Relaxed structures: In0.5Ga0.5P/In0.5Al0.25Ga0.25As0.25P0.75 on GaAs(001)

Each layer is strained to the substrate's lattice, and an alloy is one quasirandom cell.

Bulk In0.5Al0.25Ga0.25As0.25P0.75, strained in its (001) plane (4 Al, 4 As, 4 Ga, 8 In and 12 P atoms), relaxed in r2SCAN+rVV10:
32
Lattice="7.9917 0 0 0 7.9917 0 0 0 11.546" pbc="T T T"
Ga 0.009 4.083 0.764
Ga 3.988 4.079 0.763
In 4.035 7.917 0.807
Al 7.968 7.901 0.814
P 1.993 4.125 2.071
As 6 4.017 2.182
P 1.893 7.861 2.179
P 6.118 7.972 2.288
In 1.922 2.031 3.522
Al 6.072 1.987 3.569
Ga 1.962 5.958 3.568
Al 6.019 6.004 3.611
P 3.984 5.993 4.834
As 4.091 1.985 4.947
P 0.001 5.894 4.944
P 7.891 2.101 5.061
Ga 7.958 4.045 6.424
In 7.962 7.951 6.438
In 4.027 4.071 6.467
In 4.024 7.903 6.48
P 1.878 4.029 7.806
P 6.115 4.129 7.922
P 1.987 7.967 7.928
P 6.006 7.862 8.047
In 1.951 2.036 9.345
In 6.038 2.036 9.363
In 1.954 5.963 9.439
Al 6.035 5.956 9.438
P 4.097 5.894 10.811
As 3.985 2.097 10.925
P 7.885 6.002 10.926
As 0.01 1.985 11.052

A superlattice of the two layers (7 Al, 6 As, 19 Ga, 22 In and 42 P atoms), relaxed in r2SCAN:
96
Lattice="7.9917 0 0 0 7.9917 0 0 0 34.317" pbc="T T T"
Ga 7.958 4.033 0.583
Ga 4.015 4.064 0.59
Ga 4.011 7.913 0.625
In 7.971 7.961 0.624
P 1.993 4.006 1.855
P 5.985 4.102 1.958
P 2.107 7.986 1.993
P 5.879 7.876 2.078
In 2.045 2.046 3.457
In 5.952 2.03 3.45
In 2.023 5.95 3.472
Ga 5.956 5.95 3.452
P 7.873 5.986 4.828
P 0.002 1.992 4.93
P 4.105 5.882 4.937
P 4.002 2.109 5.058
Ga 4.039 4.034 6.421
In 7.957 4.023 6.419
In 4.032 7.956 6.417
In 7.949 7.951 6.421
P 2.111 4.101 7.792
P 5.887 3.998 7.906
P 1.999 7.879 7.908
P 5.987 0.005 8.021
In 2.04 2.029 9.27
Ga 5.952 2.036 9.286
Ga 2.043 5.953 9.26
Ga 5.961 5.962 9.27
P 0.004 5.886 10.522
P 7.886 2.109 10.629
P 4.006 5.987 10.656
P 4.106 1.996 10.763
Ga 4.031 4.025 12.035
Ga 7.958 4.035 11.987
Ga 4.044 7.953 12.042
In 7.957 7.959 11.991
P 1.98 3.999 13.269
P 2.093 0.005 13.359
P 6.015 4.098 13.389
P 5.912 7.885 13.5
In 1.995 2.028 14.858
In 6.002 2.032 14.884
In 1.999 5.971 14.851
Ga 5.993 5.953 14.871
P 4.094 5.901 16.281
P 7.894 6.006 16.307
P 0.014 1.989 16.442
P 3.987 2.099 16.397
Ga 0.008 4.042 17.672
Ga 3.988 4.036 17.719
Al 7.965 7.952 17.72
In 4.034 7.963 17.773
P 1.981 4.108 19.009
As 6.013 4.004 19.123
P 1.876 7.876 19.116
P 6.133 7.987 19.229
In 1.913 2.03 20.486
Al 6.079 1.988 20.531
Ga 1.952 5.959 20.497
Al 6.025 6.006 20.543
P 3.983 5.994 21.773
As 4.091 1.986 21.906
P 7.99 5.895 21.895
P 7.888 2.1 22.034
Ga 7.956 4.049 23.391
In 4.025 4.076 23.427
In 4.023 7.899 23.441
In 7.962 7.945 23.405
P 1.876 4.032 24.779
P 6.113 4.132 24.895
P 1.986 7.966 24.902
P 6.006 7.86 25.02
In 1.942 2.036 26.326
In 6.044 2.037 26.345
In 1.947 5.963 26.423
Al 6.038 5.957 26.42
P 4.096 5.894 27.786
As 3.984 2.102 27.9
P 7.882 6.002 27.93
As 0.008 1.986 28.058
Ga 0.008 4.086 29.334
Ga 3.987 4.083 29.29
In 4.031 7.919 29.325
Al 7.964 7.899 29.378
P 2.014 4.128 30.626
As 5.974 4.021 30.741
P 1.912 7.858 30.728
P 6.091 7.968 30.84
In 1.965 2.027 32.073
Al 6.035 1.983 32.123
Ga 2.002 5.962 32.134
Al 5.992 6.008 32.181
P 7.896 2.095 33.548
P 0.008 5.9 33.456
P 3.988 6 33.503
As 4.092 1.982 33.591
